Relaxed structures: Al2SSe2

In Al2SSe2, a fraction x of the S atoms was replaced by O. Every composition used one cell of 15 atoms with 3 of these sites, and the atoms and the lattice relaxed.

Al2SSe2 (Imm2), relaxed in HSE06 (VASP):
{"group": "Imm2", "cell": {"a": 3.827, "b": 11.406, "c": 5.609}, "sites": [["Al", "4d", 0, 0.1565, 0.9991], ["S", "2a", 0, 0, 0.2226], ["Se", "4d", 0, 0.3356, 0.2326]]}

Al2SSe2 (Imm2), relaxed in PBEsol (VASP):
{"group": "Imm2", "cell": {"a": 3.803, "b": 11.313, "c": 5.5}, "sites": [["Al", "4d", 0, 0.1558, 0.0007], ["S", "2a", 0, 0, 0.2376], ["Se", "4d", 0, 0.3412, 0.2235]]}

Al6S2OSe6 (Imm2), relaxed in PBEsol (VASP):
{"group": "Imm2", "cell": {"a": 11.166, "b": 11.388, "c": 5.505}, "sites": [["Al", "4c", 0.1418, 0, 0.0085], ["Al", "8e", 0.1576, 0.3335, 0.0084], ["O", "2a", 0, 0, 0.1245], ["S", "4d", 0, 0.3324, 0.2454], ["Se", "4c", 0.17, 0.5, 0.7321], ["Se", "8e", 0.1565, 0.1676, 0.732]]}

Al6S2OSe6 (Imm2), relaxed in r2SCAN (VASP):
{"group": "Imm2", "cell": {"a": 11.224, "b": 11.453, "c": 5.585}, "sites": [["Al", "4c", 0.1416, 0, 0.0061], ["Al", "8e", 0.1584, 0.3335, 0.007], ["O", "2a", 0, 0, 0.1129], ["S", "4d", 0, 0.3324, 0.2334], ["Se", "4c", 0.1755, 0.5, 0.7402], ["Se", "8e", 0.1607, 0.1676, 0.7394]]}

Al6SO2Se6 (Imm2), relaxed in PBEsol (VASP):
{"group": "Imm2", "cell": {"a": 11.001, "b": 11.41, "c": 5.487}, "sites": [["Al", "4c", 0.1591, 0, 0.0161], ["Al", "8e", 0.1436, 0.3321, 0.0157], ["O", "4d", 0, 0.3305, 0.1334], ["S", "2a", 0, 0, 0.2547], ["Se", "4c", 0.154, 0.5, 0.7413], ["Se", "8e", 0.1669, 0.1657, 0.7397]]}

Al6SO2Se6 (Imm2), relaxed in r2SCAN (VASP):
{"group": "Imm2", "cell": {"a": 11.03, "b": 11.468, "c": 5.579}, "sites": [["Al", "4c", 0.1605, 0.5, 0.0147], ["Al", "8e", 0.1438, 0.168, 0.0134], ["O", "4d", 0, 0.1699, 0.1215], ["S", "2b", 0, 0.5, 0.2422], ["Se", "4c", 0.1578, 0, 0.749], ["Se", "8e", 0.1721, 0.3343, 0.748]]}

Al2OSe2 (Imm2), relaxed in HSE06 (VASP):
{"group": "Imm2", "cell": {"a": 3.843, "b": 10.786, "c": 5.649}, "sites": [["Al", "4d", 0, 0.1469, 0.0199], ["O", "2a", 0, 0, 0.1249], ["Se", "4d", 0, 0.3299, 0.2607]]}

Al2OSe2 (Imm2), relaxed in PBEsol (VASP):
{"group": "Imm2", "cell": {"a": 3.818, "b": 10.816, "c": 5.439}, "sites": [["Al", "4d", 0, 0.1455, 0.0236], ["O", "2a", 0, 0, 0.1446], ["Se", "4d", 0, 0.337, 0.2471]]}

Al2OSe2 (Imm2), relaxed in r2SCAN (VASP):
{"group": "Imm2", "cell": {"a": 3.836, "b": 10.81, "c": 5.562}, "sites": [["Al", "4d", 0, 0.1462, 0.0209], ["O", "2a", 0, 0, 0.1314], ["Se", "4d", 0, 0.3318, 0.2564]]}
